Relaxed structures from a DFT study of interstitial O at the Σ5 (310)[001] symmetric tilt grain boundary in fluorite CoSi2

They can include metastable forms and reference structures, such as a clean host or a free molecule. Learned potentials proposed many of the starting structures, and made any amorphous part.

A periodic cell (Co58OSi116), relaxed in r2SCAN with the first 30 atoms held:
175
Lattice="10.6311 0 0 0 8.4046 0 0 0 24.8159" pbc="T T T"
Co 2.725 0.786 0.029
Si 3.656 7.072 0.006
Co 8.019 0.847 0.064
Si 0.061 6.964 0.959
Si 1.296 2.67 1.147
Si 9.299 2.707 1.142
Si 6.72 2.503 1.173
Si 3.938 2.69 1.153
Co 5.468 6.508 1.215
Co 7.831 4.404 1.833
Si 4.041 0.046 1.969
Si 6.635 0.032 1.978
Si 9.235 0.237 1.963
Si 1.421 0.259 1.953
Co 2.629 4.325 1.968
Co 8.079 4.057 22.852
Si 1.355 8.123 22.975
Si 9.35 8.109 22.986
Si 1.401 2.174 23.518
Si 9.254 2.189 23.509
Co 5.449 6.568 23.541
Si 6.733 2.352 23.583
Si 3.936 2.537 23.591
Co 0.077 6.292 23.7
Co 10.608 3.738 24.37
Si 6.377 4.64 24.621
Co 4.04 4.792 24.641
Si 8.87 5.306 24.746
Si 1.798 5.151 24.792
Si 7.248 7.15 24.793
Co 5.314 1.776 2.716
Co 10.606 1.854 2.803
Si 1.357 5.996 2.81
Si 9.256 6.002 2.77
Si 3.972 5.971 2.87
Si 6.681 6.009 3
Si 6.61 3.484 3.648
Si 9.233 3.533 3.609
Co 2.654 7.718 3.63
Si 1.338 3.51 3.656
Si 3.984 3.473 3.663
Co 8.001 7.728 3.667
Co 10.596 5.196 4.43
Si 1.313 0.988 4.489
Si 3.995 0.983 4.486
Si 6.621 0.978 4.498
Si 9.304 1.006 4.503
Co 5.302 5.15 4.551
Co 2.663 2.649 5.334
Co 7.943 2.668 5.312
Si 1.315 6.867 5.314
Si 3.976 6.863 5.336
Si 9.301 6.876 5.339
Si 6.633 6.877 5.361
Si 1.326 4.366 6.116
Si 9.278 4.361 6.131
Co 5.301 0.15 6.188
Co 10.62 0.144 6.171
Si 3.968 4.323 6.201
Si 6.64 4.338 6.213
Si 1.32 1.824 7.003
Si 6.638 1.825 7.05
Si 9.275 1.83 7.004
Co 2.642 6.027 7.014
Co 7.971 6.045 7.014
Si 3.964 1.813 7.052
Co 0.005 3.542 7.784
Si 1.315 7.707 7.823
Si 9.274 7.74 7.849
Co 5.309 3.514 7.908
Si 3.982 7.692 7.861
Si 6.617 7.696 7.882
Si 9.347 5.255 8.65
Co 2.596 0.938 8.745
Si 1.291 5.235 8.674
Si 3.926 5.16 8.694
Si 6.7 5.162 8.685
Co 7.952 0.968 8.766
Si 9.288 2.675 9.395
Si 1.306 2.691 9.46
Si 3.901 2.693 9.48
Si 6.649 2.742 9.637
Co 5.306 6.776 9.597
Co 10.626 7.029 9.567
Si 3.966 0.078 10.336
Si 6.585 0.085 10.363
Co 2.548 4.341 10.438
Co 8.165 4.367 10.352
Si 1.265 0.309 10.567
Si 9.274 0.299 10.58
Co 5.163 1.831 11.129
Si 1.381 6.222 11.116
Si 9.211 6.239 11.124
Co 10.552 2.195 11.222
Si 6.672 5.864 11.165
Si 3.905 6.047 11.154
Co 0.019 4.664 11.974
Co 6.567 3.609 12.215
Si 4.27 3.774 12.204
Si 1.813 3.139 12.348
Si 8.764 3.301 12.343
Si 3.372 1.244 12.38
Si 6.963 1.331 12.398
Co 7.854 7.617 12.426
Co 2.657 7.537 12.472
Si 10.548 1.965 13.385
Si 6.662 5.755 13.542
Co 5.154 1.901 13.618
Si 1.354 5.632 13.567
Si 9.335 5.667 13.576
Si 3.956 5.918 13.566
O 10.617 0.279 13.674
Co 2.905 4.031 14.244
Co 7.908 4.122 14.388
Si 1.444 7.994 14.401
Si 9.161 7.975 14.379
Si 4.008 8.381 14.373
Si 6.574 8.375 14.36
Co 5.317 6.661 15.146
Si 1.434 2.484 15.224
Si 6.642 2.429 15.283
Si 9.197 2.481 15.284
Co 0.037 6.397 15.273
Si 3.972 2.388 15.42
Co 2.581 0.675 16.021
Co 8.026 0.67 15.986
Si 1.473 4.839 16.052
Si 4.049 4.94 16.081
Si 9.216 4.866 16.1
Si 6.619 4.956 16.101
Co 0.031 3.242 16.873
Si 1.316 7.386 16.922
Si 6.646 7.445 16.903
Si 9.332 7.396 16.906
Si 3.994 7.45 16.91
Co 5.33 3.24 16.983
Si 1.319 1.535 17.747
Si 6.675 1.528 17.733
Si 9.323 1.54 17.727
Co 2.707 5.747 17.746
Si 3.974 1.519 17.768
Co 7.95 5.766 17.772
Si 1.353 4.06 18.576
Si 3.992 4.065 18.638
Si 6.655 4.083 18.631
Si 9.298 4.053 18.561
Co 0.01 8.261 18.584
Co 5.324 8.269 18.598
Co 2.655 2.359 19.428
Co 7.984 2.374 19.423
Si 1.357 6.577 19.437
Si 9.304 6.587 19.436
Si 4 6.59 19.479
Si 6.653 6.599 19.481
Si 9.303 0.693 20.234
Co 10.622 4.882 20.23
Si 1.357 0.664 20.257
Si 4.014 0.714 20.303
Si 6.641 0.718 20.282
Co 5.314 4.893 20.34
Si 1.279 3.156 21.067
Si 3.923 3.241 21.112
Si 6.7 3.241 21.117
Si 9.332 3.174 21.087
Co 2.679 7.442 21.181
Co 8.023 7.468 21.166
Si 1.327 5.749 21.858
Si 6.734 5.709 21.905
Si 9.329 5.729 21.921
Co 0 1.369 21.962
Co 5.317 1.628 22.037
Si 3.958 5.659 22.062
Co 2.456 4.038 22.777
Si 4.031 8.321 22.79
Si 6.656 8.322 22.757

A periodic cell (Co58OSi116), relaxed in r2SCAN with the first 30 atoms held:
175
Lattice="10.6311 0 0 0 8.4046 0 0 0 24.8159" pbc="T T T"
Co 2.725 0.786 0.029
Si 3.656 7.072 0.006
Co 8.019 0.847 0.064
Si 0.061 6.964 0.959
Si 1.296 2.67 1.147
Si 9.299 2.707 1.142
Si 6.72 2.503 1.173
Si 3.938 2.69 1.153
Co 5.468 6.508 1.215
Co 7.831 4.404 1.833
Si 4.041 0.046 1.969
Si 6.635 0.032 1.978
Si 9.235 0.237 1.963
Si 1.421 0.259 1.953
Co 2.629 4.325 1.968
Co 8.079 4.057 22.852
Si 1.355 8.123 22.975
Si 9.35 8.109 22.986
Si 1.401 2.174 23.518
Si 9.254 2.189 23.509
Co 5.449 6.568 23.541
Si 6.733 2.352 23.583
Si 3.936 2.537 23.591
Co 0.077 6.292 23.7
Co 10.608 3.738 24.37
Si 6.377 4.64 24.621
Co 4.04 4.792 24.641
Si 8.87 5.306 24.746
Si 1.798 5.151 24.792
Si 7.248 7.15 24.793
Co 5.315 1.774 2.714
Co 10.607 1.853 2.799
Si 1.359 5.995 2.804
Si 9.259 6 2.767
Si 3.974 5.967 2.866
Si 6.684 6.009 2.996
Si 6.613 3.482 3.641
Si 9.237 3.533 3.602
Co 2.657 7.716 3.624
Si 1.341 3.508 3.653
Si 3.987 3.471 3.658
Co 8.003 7.725 3.664
Co 10.6 5.192 4.425
Si 1.319 0.986 4.478
Si 3.999 0.978 4.481
Si 6.627 0.975 4.49
Si 9.307 1.002 4.494
Co 5.307 5.147 4.543
Co 2.667 2.641 5.326
Co 7.948 2.667 5.3
Si 1.322 6.86 5.303
Si 3.985 6.862 5.322
Si 9.305 6.867 5.333
Si 6.64 6.869 5.358
Si 1.334 4.361 6.11
Si 9.288 4.352 6.126
Co -0.001 0.138 6.151
Co 5.309 0.143 6.178
Si 3.973 4.316 6.188
Si 6.647 4.335 6.202
Si 1.334 1.809 6.999
Si 3.974 1.81 7.04
Si 6.634 1.828 7.025
Si 9.281 1.822 6.984
Co 2.659 6.024 6.993
Co 7.975 6.031 7.016
Co 0.017 3.524 7.775
Si 1.334 7.701 7.8
Si 9.284 7.729 7.812
Co 5.314 3.515 7.891
Si 3.997 7.683 7.854
Si 6.615 7.682 7.872
Si 1.312 5.216 8.645
Si 9.349 5.221 8.644
Co 2.62 0.927 8.734
Co 7.939 0.967 8.724
Si 6.707 5.15 8.694
Si 3.941 5.166 8.682
Si 9.303 2.667 9.376
Si 1.32 2.669 9.462
Si 3.917 2.688 9.468
Co 0.019 6.996 9.523
Si 6.64 2.722 9.617
Co 5.319 6.781 9.607
Si 3.981 0.084 10.335
Si 9.319 0.215 10.346
Si 6.593 0.103 10.358
Co 2.567 4.345 10.403
Co 8.164 4.314 10.37
Si 1.306 0.272 10.558
Co 5.162 1.853 11.142
Si 1.365 6.173 11.1
Si 9.247 6.168 11.078
Co 10.536 2.105 11.19
Si 6.694 5.864 11.159
Si 3.897 6.049 11.155
Co 10.629 4.614 12.009
Co 6.525 3.679 12.238
Si 4.193 3.766 12.207
Si 1.767 3.13 12.275
Si 3.336 1.241 12.377
Si 6.934 1.366 12.428
Si 8.769 3.283 12.418
Co 7.888 7.582 12.373
Co 2.607 7.518 12.482
Si 9.363 0.995 12.657
Co 5.134 1.871 13.632
Si 1.319 5.691 13.55
Si 6.665 5.731 13.553
Si 9.321 5.721 13.569
Si 3.902 5.889 13.58
O 0.867 1.323 14.166
Co 2.78 4.003 14.257
Co 7.967 4.112 14.403
Si 1.462 8.173 14.429
Si 6.554 8.349 14.396
Si 3.976 8.37 14.411
Si 9.132 8.085 14.483
Co 5.303 6.621 15.131
Co 0.016 6.602 15.192
Si 1.462 2.408 15.303
Si 9.107 2.442 15.333
Si 6.594 2.454 15.299
Si 3.96 2.394 15.437
Si 1.364 4.898 16.018
Co 7.919 0.683 16.076
Si 3.997 4.919 16.061
Si 6.629 4.948 16.099
Si 9.284 4.934 16.085
Co 2.74 0.642 16.201
Co 10.629 3.196 16.798
Si 1.323 7.418 16.923
Si 6.606 7.412 16.932
Si 9.304 7.425 16.947
Co 5.314 3.283 17.001
Si 4.041 7.374 16.954
Co 2.656 5.73 17.735
Si 1.324 1.526 17.753
Si 9.289 1.533 17.755
Si 4.03 1.556 17.838
Si 6.63 1.551 17.782
Co 7.962 5.765 17.772
Si 1.315 4.038 18.546
Si 9.301 4.041 18.539
Si 6.657 4.089 18.642
Co 0 8.265 18.596
Co 5.324 8.252 18.643
Si 3.963 4.077 18.65
Co 2.636 2.371 19.445
Co 7.977 2.382 19.445
Si 1.341 6.574 19.436
Si 9.303 6.585 19.444
Si 3.978 6.572 19.478
Si 6.658 6.588 19.494
Si 9.299 0.695 20.249
Co 10.613 4.868 20.215
Si 1.35 0.663 20.268
Si 4 0.716 20.32
Si 6.643 0.716 20.302
Co 5.306 4.89 20.345
Si 1.268 3.161 21.077
Si 3.918 3.241 21.12
Si 6.692 3.245 21.128
Si 9.329 3.174 21.095
Co 2.668 7.435 21.182
Co 8.026 7.464 21.175
Si 1.314 5.74 21.854
Si 6.732 5.706 21.908
Si 9.334 5.723 21.919
Co 10.629 1.371 21.969
Co 5.313 1.626 22.042
Si 3.954 5.66 22.068
Co 2.453 4.04 22.782
Si 4.025 8.317 22.789
Si 6.655 8.322 22.761

A periodic cell (Co58OSi116), relaxed in r2SCAN with the first 30 atoms held:
175
Lattice="10.6311 0 0 0 8.4046 0 0 0 24.8159" pbc="T T T"
Co 2.725 0.786 0.029
Si 3.656 7.072 0.006
Co 8.019 0.847 0.064
Si 0.061 6.964 0.959
Si 1.296 2.67 1.147
Si 9.299 2.707 1.142
Si 6.72 2.503 1.173
Si 3.938 2.69 1.153
Co 5.468 6.508 1.215
Co 7.831 4.404 1.833
Si 4.041 0.046 1.969
Si 6.635 0.032 1.978
Si 9.235 0.237 1.963
Si 1.421 0.259 1.953
Co 2.629 4.325 1.968
Co 8.079 4.057 22.852
Si 1.355 8.123 22.975
Si 9.35 8.109 22.986
Si 1.401 2.174 23.518
Si 9.254 2.189 23.509
Co 5.449 6.568 23.541
Si 6.733 2.352 23.583
Si 3.936 2.537 23.591
Co 0.077 6.292 23.7
Co 10.608 3.738 24.37
Si 6.377 4.64 24.621
Co 4.04 4.792 24.641
Si 8.87 5.306 24.746
Si 1.798 5.151 24.792
Si 7.248 7.15 24.793
Co 5.314 1.773 2.712
Co 10.604 1.852 2.798
Si 1.355 5.992 2.804
Si 9.257 6 2.764
Si 3.972 5.967 2.863
Si 6.68 6.005 2.995
Si 1.336 3.507 3.649
Si 6.609 3.481 3.638
Si 9.232 3.53 3.601
Co 2.654 7.713 3.622
Si 3.984 3.468 3.655
Co 8.001 7.722 3.662
Co 10.594 5.188 4.423
Si 1.312 0.981 4.476
Si 3.994 0.976 4.477
Si 6.622 0.97 4.488
Si 9.302 1 4.491
Co 5.301 5.144 4.54
Co 2.66 2.638 5.319
Co 7.94 2.663 5.295
Si 1.315 6.856 5.301
Si 3.976 6.855 5.321
Si 9.294 6.859 5.331
Si 6.633 6.865 5.353
Co 10.62 0.131 6.148
Si 9.277 4.348 6.122
Si 1.324 4.353 6.107
Co 5.302 0.136 6.172
Si 3.965 4.313 6.184
Si 6.635 4.326 6.2
Si 1.324 1.801 6.985
Si 3.969 1.806 7.029
Si 6.622 1.824 7.02
Si 9.267 1.813 6.981
Co 2.647 6.015 6.992
Co 7.959 6.023 7.012
Co 0.005 3.51 7.766
Si 1.321 7.694 7.801
Si 3.987 7.674 7.845
Si 9.269 7.718 7.802
Co 5.299 3.51 7.888
Si 6.597 7.67 7.871
Si 1.299 5.202 8.641
Si 9.328 5.198 8.636
Co 2.619 0.924 8.709
Co 7.921 0.958 8.716
Si 6.688 5.144 8.693
Si 3.921 5.154 8.686
Si 1.318 2.663 9.441
Si 9.297 2.655 9.377
Si 3.905 2.682 9.465
Co 10.628 6.965 9.507
Si 6.616 2.705 9.614
Co 5.286 6.774 9.611
Si 3.957 0.09 10.327
Si 9.304 0.192 10.315
Si 6.574 0.088 10.351
Co 2.546 4.336 10.418
Co 8.139 4.291 10.361
Si 1.284 0.246 10.494
Co 5.135 1.841 11.148
Si 9.215 6.148 11.06
Si 1.339 6.17 11.104
Co 10.568 2.084 11.172
Si 6.665 5.839 11.157
Si 3.867 6.053 11.167
Co 10.603 4.604 11.975
Co 6.503 3.66 12.239
Si 4.177 3.76 12.215
Si 1.739 3.148 12.32
Co 7.87 7.553 12.336
Si 3.32 1.24 12.404
Si 6.938 1.347 12.408
Si 8.747 3.249 12.398
Co 2.542 7.545 12.504
Si 9.386 0.934 12.594
Co 5.148 1.846 13.63
Si 1.298 5.626 13.555
Si 6.673 5.708 13.55
Si 9.319 5.702 13.565
Si 3.89 5.895 13.583
Co 2.788 3.996 14.272
Co 7.989 4.085 14.399
Si 1.464 8.069 14.437
Si 9.17 8.063 14.442
Si 6.577 8.347 14.388
Si 4.002 8.363 14.398
O 0.072 2.078 14.52
Co 5.312 6.628 15.126
Co 0.022 6.571 15.208
Si 6.631 2.448 15.278
Si 9.269 2.466 15.339
Si 3.989 2.405 15.419
Si 1.436 2.486 15.384
Co 7.978 0.704 16.036
Co 2.632 0.687 16.073
Si 1.381 4.901 16.068
Si 4.019 4.93 16.067
Si 6.641 4.944 16.089
Si 9.296 4.905 16.1
Si 1.333 7.41 16.939
Si 4.015 7.437 16.919
Si 6.622 7.441 16.903
Si 9.316 7.434 16.939
Co 0.03 3.314 17.04
Co 5.328 3.264 16.988
Si 9.317 1.56 17.747
Co 2.701 5.757 17.746
Si 1.324 1.549 17.777
Si 3.995 1.535 17.788
Si 6.659 1.546 17.752
Co 7.951 5.787 17.762
Si 1.41 4.091 18.64
Si 3.994 4.075 18.644
Si 6.654 4.097 18.629
Si 9.241 4.091 18.616
Co 0.014 8.267 18.595
Co 5.328 8.268 18.613
Co 7.967 2.382 19.443
Si 9.306 6.596 19.445
Co 2.673 2.362 19.452
Si 1.357 6.589 19.45
Si 4 6.593 19.482
Si 6.656 6.603 19.485
Si 9.299 0.701 20.241
Co 10.624 4.884 20.243
Si 1.364 0.669 20.272
Si 4.018 0.711 20.315
Si 6.642 0.715 20.293
Co 5.317 4.899 20.341
Si 1.283 3.157 21.082
Si 3.934 3.248 21.126
Si 6.691 3.248 21.13
Si 9.33 3.175 21.098
Co 2.682 7.441 21.186
Co 8.026 7.469 21.169
Si 6.734 5.714 21.909
Si 9.328 5.732 21.929
Si 1.332 5.753 21.869
Co -0.001 1.369 21.966
Co 5.318 1.627 22.043
Si 3.962 5.662 22.065
Co 2.458 4.041 22.785
Si 4.032 8.32 22.793
Si 6.658 8.321 22.759

A periodic cell (Co58OSi116), relaxed in r2SCAN with the first 30 atoms held:
175
Lattice="10.6311 0 0 0 8.4046 0 0 0 24.8159" pbc="T T T"
Co 2.725 0.786 0.029
Si 3.656 7.072 0.006
Co 8.019 0.847 0.064
Si 0.061 6.964 0.959
Si 1.296 2.67 1.147
Si 9.299 2.707 1.142
Si 6.72 2.503 1.173
Si 3.938 2.69 1.153
Co 5.468 6.508 1.215
Co 7.831 4.404 1.833
Si 4.041 0.046 1.969
Si 6.635 0.032 1.978
Si 9.235 0.237 1.963
Si 1.421 0.259 1.953
Co 2.629 4.325 1.968
Co 8.079 4.057 22.852
Si 1.355 8.123 22.975
Si 9.35 8.109 22.986
Si 1.401 2.174 23.518
Si 9.254 2.189 23.509
Co 5.449 6.568 23.541
Si 6.733 2.352 23.583
Si 3.936 2.537 23.591
Co 0.077 6.292 23.7
Co 10.608 3.738 24.37
Si 6.377 4.64 24.621
Co 4.04 4.792 24.641
Si 8.87 5.306 24.746
Si 1.798 5.151 24.792
Si 7.248 7.15 24.793
Co 5.317 1.776 2.716
Co 10.611 1.853 2.799
Si 1.361 5.995 2.809
Si 9.262 5.998 2.77
Si 3.978 5.967 2.866
Si 6.686 6.01 2.996
Si 6.624 3.48 3.645
Si 9.245 3.534 3.603
Co 2.659 7.716 3.623
Si 1.343 3.509 3.655
Si 3.99 3.472 3.659
Co 8.012 7.724 3.665
Co 10.603 5.192 4.431
Si 1.321 0.984 4.484
Si 4.003 0.98 4.481
Si 6.636 0.978 4.49
Si 9.319 0.999 4.498
Co 5.316 5.147 4.545
Co 2.665 2.646 5.33
Co 7.971 2.664 5.302
Si 1.323 6.865 5.308
Si 3.994 6.865 5.315
Si 9.311 6.868 5.344
Si 6.657 6.867 5.36
Si 9.31 4.349 6.148
Si 1.336 4.364 6.123
Co 0.001 0.14 6.164
Co 5.323 0.14 6.171
Si 3.984 4.315 6.186
Si 6.678 4.341 6.188
Si 1.332 1.814 6.999
Si 3.985 1.805 7.025
Si 6.667 1.809 7.023
Si 9.301 1.83 7.005
Co 2.665 6.035 6.987
Co 7.993 6.032 7.03
Co 0.038 3.535 7.818
Si 1.325 7.693 7.826
Si 4.006 7.696 7.843
Co 5.366 3.498 7.856
Si 6.644 7.697 7.865
Si 9.304 7.734 7.858
Si 4.034 5.198 8.614
Co 2.61 0.93 8.72
Co 7.967 0.971 8.743
Si 1.356 5.213 8.669
Si 6.709 5.158 8.701
Si 9.355 5.223 8.678
Si 3.971 2.648 9.414
Si 9.303 2.674 9.404
Si 1.332 2.661 9.501
Si 6.655 2.72 9.62
Co 5.35 6.837 9.607
Co 0.017 6.974 9.563
Si 3.971 0.121 10.301
Co 2.793 4.352 10.321
Si 6.625 0.12 10.365
Co 8.144 4.34 10.386
Si 9.284 0.229 10.513
Si 1.269 0.24 10.57
Si 1.312 6.003 11.116
Si 3.896 6.122 11.135
Si 9.22 6.202 11.133
Co 5.153 1.857 11.164
Si 6.679 5.868 11.181
Co 10.464 2.093 11.261
Si 1.536 3.453 11.834
Si 4.354 3.9 12.129
Co 10.367 4.647 12.244
Si 8.735 3.108 12.347
Co 6.564 3.614 12.271
Si 3.467 1.138 12.446
Si 6.961 1.314 12.42
Co 7.865 7.617 12.449
Co 2.548 7.499 12.453
O 2.342 2.349 12.821
Si 10.547 1.467 13.391
Si 1.268 5.697 13.594
Si 6.653 5.689 13.567
Si 3.851 5.867 13.564
Si 9.195 5.921 13.634
Co 5.201 1.819 13.661
Co 2.767 3.929 14.217
Co 8.053 4.09 14.358
Si 1.357 8.176 14.367
Si 9.168 8.229 14.407
Si 3.97 8.33 14.44
Si 6.554 8.35 14.405
Co 5.268 6.586 15.122
Si 1.287 2.38 15.303
Si 9.231 2.398 15.284
Si 6.65 2.459 15.288
Co 10.623 6.597 15.261
Si 3.95 2.378 15.42
Si 1.336 4.867 16.037
Si 3.958 4.894 16.034
Co 2.603 0.671 16.083
Co 7.92 0.689 16.091
Si 6.634 4.923 16.07
Si 9.275 4.911 16.102
Co 10.605 3.22 16.913
Si 1.307 7.406 16.946
Si 3.979 7.412 16.924
Si 6.581 7.413 16.902
Si 9.276 7.432 16.94
Co 5.3 3.268 16.964
Co 2.654 5.718 17.718
Si 1.3 1.53 17.773
Si 3.972 1.533 17.782
Si 9.271 1.536 17.768
Si 6.611 1.551 17.775
Co 7.925 5.763 17.758
Si 1.325 4.047 18.58
Si 3.969 4.067 18.638
Si 6.627 4.084 18.628
Si 9.258 4.057 18.574
Co 5.291 8.255 18.616
Co 10.617 8.261 18.606
Co 2.644 2.363 19.441
Si 1.335 6.571 19.434
Si 9.282 6.578 19.432
Co 7.945 2.383 19.453
Si 3.966 6.567 19.462
Si 6.636 6.593 19.481
Si 9.282 0.702 20.247
Co 10.604 4.875 20.232
Si 1.346 0.662 20.265
Si 3.996 0.714 20.315
Si 6.618 0.709 20.291
Co 5.296 4.894 20.342
Si 1.268 3.159 21.075
Si 3.913 3.241 21.117
Si 6.677 3.248 21.132
Si 9.32 3.172 21.094
Co 2.668 7.433 21.176
Co 8.013 7.464 21.168
Si 1.314 5.742 21.855
Si 6.724 5.705 21.905
Si 9.322 5.731 21.925
Co 10.627 1.366 21.967
Co 5.308 1.625 22.042
Si 3.952 5.659 22.067
Co 2.451 4.04 22.783
Si 4.024 8.312 22.786
Si 6.652 8.322 22.76

A periodic cell (Co58OSi116), relaxed in r2SCAN with the first 30 atoms held:
175
Lattice="10.6311 0 0 0 8.4046 0 0 0 24.8159" pbc="T T T"
Co 2.725 0.786 0.029
Si 3.656 7.072 0.006
Co 8.019 0.847 0.064
Si 0.061 6.964 0.959
Si 1.296 2.67 1.147
Si 9.299 2.707 1.142
Si 6.72 2.503 1.173
Si 3.938 2.69 1.153
Co 5.468 6.508 1.215
Co 7.831 4.404 1.833
Si 4.041 0.046 1.969
Si 6.635 0.032 1.978
Si 9.235 0.237 1.963
Si 1.421 0.259 1.953
Co 2.629 4.325 1.968
Co 8.079 4.057 22.852
Si 1.355 8.123 22.975
Si 9.35 8.109 22.986
Si 1.401 2.174 23.518
Si 9.254 2.189 23.509
Co 5.449 6.568 23.541
Si 6.733 2.352 23.583
Si 3.936 2.537 23.591
Co 0.077 6.292 23.7
Co 10.608 3.738 24.37
Si 6.377 4.64 24.621
Co 4.04 4.792 24.641
Si 8.87 5.306 24.746
Si 1.798 5.151 24.792
Si 7.248 7.15 24.793
Co 5.316 1.773 2.716
Co 10.608 1.851 2.802
Si 1.361 5.994 2.808
Si 9.26 5.996 2.769
Si 3.979 5.966 2.87
Si 6.682 6.006 2.997
Si 6.618 3.477 3.648
Si 9.238 3.528 3.608
Co 2.66 7.716 3.626
Si 1.344 3.504 3.654
Si 3.989 3.47 3.66
Co 8.009 7.723 3.663
Co 10.602 5.188 4.427
Si 1.317 0.979 4.488
Si 4.006 0.975 4.488
Si 6.635 0.975 4.492
Si 9.316 0.996 4.506
Co 5.312 5.142 4.551
Co 2.669 2.64 5.33
Co 7.956 2.656 5.309
Si 1.323 6.856 5.307
Si 3.994 6.865 5.323
Si 9.307 6.86 5.337
Si 6.646 6.868 5.355
Si 9.296 4.342 6.138
Si 1.333 4.356 6.115
Co 5.33 0.144 6.184
Co 10.626 0.123 6.174
Si 3.982 4.31 6.197
Si 6.658 4.326 6.204
Si 1.331 1.802 6.993
Si 3.99 1.81 7.035
Si 9.29 1.819 7.016
Co 2.663 6.024 6.994
Co 7.975 6.031 7.01
Si 6.674 1.811 7.064
Co 0.019 3.507 7.788
Si 1.312 7.679 7.834
Si 4.011 7.677 7.834
Co 5.341 3.504 7.895
Si 6.653 7.701 7.882
Si 9.295 7.71 7.858
Si 1.33 5.189 8.637
Si 9.33 5.184 8.634
Co 2.622 0.922 8.704
Si 3.985 5.178 8.662
Si 6.71 5.157 8.695
Co 8.011 0.968 8.785
Si 1.331 2.686 9.449
Si 3.926 2.672 9.457
Si 9.371 2.657 9.509
Si 6.688 2.727 9.628
Co 5.341 6.806 9.608
Co 10.617 6.881 9.555
Si 4.009 0.103 10.266
Si 6.628 0.109 10.373
Si 1.28 0.162 10.393
Co 2.638 4.365 10.368
Co 8.159 4.351 10.371
Si 9.319 0.252 10.559
Co 5.189 1.851 11.123
Si 1.45 6.186 11.092
Si 9.133 6.264 11.115
Si 6.676 5.866 11.188
Si 3.948 6.053 11.162
Co 0.054 2.002 11.292
Co 10.58 4.718 11.867
O 2.027 1.918 12.229
Si 4.323 3.813 12.222
Si 1.814 3.579 12.35
Co 6.62 3.599 12.254
Si 3.476 1.088 12.355
Si 6.959 1.341 12.427
Si 8.893 3.251 12.37
Co 2.645 7.442 12.516
Co 7.876 7.643 12.455
Si 10.44 1.394 13.431
Si 9.323 5.728 13.548
Co 5.121 1.899 13.61
Si 1.289 5.747 13.563
Si 6.692 5.721 13.572
Si 3.936 5.895 13.609
Co 2.781 4.067 14.293
Co 7.997 4.074 14.377
Si 9.139 8.125 14.414
Si 1.372 8.181 14.365
Si 3.974 8.355 14.42
Si 6.565 8.374 14.396
Si 1.325 2.425 15.191
Co 5.325 6.636 15.152
Co 10.621 6.557 15.22
Si 6.617 2.443 15.279
Si 9.221 2.414 15.285
Si 3.919 2.419 15.407
Si 1.373 4.891 16.045
Co 2.609 0.689 16.069
Co 7.923 0.693 16.082
Si 4.006 4.943 16.093
Si 6.637 4.929 16.085
Si 9.269 4.899 16.08
Co 0.007 3.222 16.872
Si 1.306 7.408 16.913
Si 3.986 7.437 16.922
Si 6.608 7.422 16.933
Si 9.289 7.424 16.918
Co 5.306 3.262 16.974
Si 9.287 1.544 17.747
Co 2.665 5.756 17.75
Si 1.312 1.539 17.75
Si 3.973 1.536 17.774
Si 6.618 1.554 17.772
Co 7.949 5.758 17.762
Si 9.285 4.05 18.555
Si 1.332 4.06 18.564
Si 3.971 4.079 18.634
Si 6.64 4.086 18.628
Co 5.299 8.264 18.622
Co 10.621 8.267 18.584
Co 2.645 2.371 19.432
Co 7.962 2.385 19.443
Si 1.332 6.585 19.437
Si 9.295 6.584 19.43
Si 3.976 6.584 19.48
Si 6.647 6.596 19.478
Si 9.293 0.703 20.237
Co 10.608 4.877 20.227
Si 1.347 0.669 20.251
Si 3.995 0.722 20.313
Si 6.628 0.717 20.289
Co 5.304 4.896 20.337
Si 1.272 3.161 21.07
Si 3.916 3.245 21.113
Si 6.686 3.248 21.126
Si 9.325 3.174 21.091
Co 2.664 7.443 21.181
Co 8.02 7.469 21.165
Si 1.317 5.745 21.853
Si 6.727 5.708 21.902
Si 9.325 5.731 21.921
Co 10.629 1.368 21.963
Co 5.311 1.629 22.04
Si 3.954 5.664 22.061
Co 2.453 4.04 22.779
Si 4.026 8.318 22.788
Si 6.654 8.322 22.757
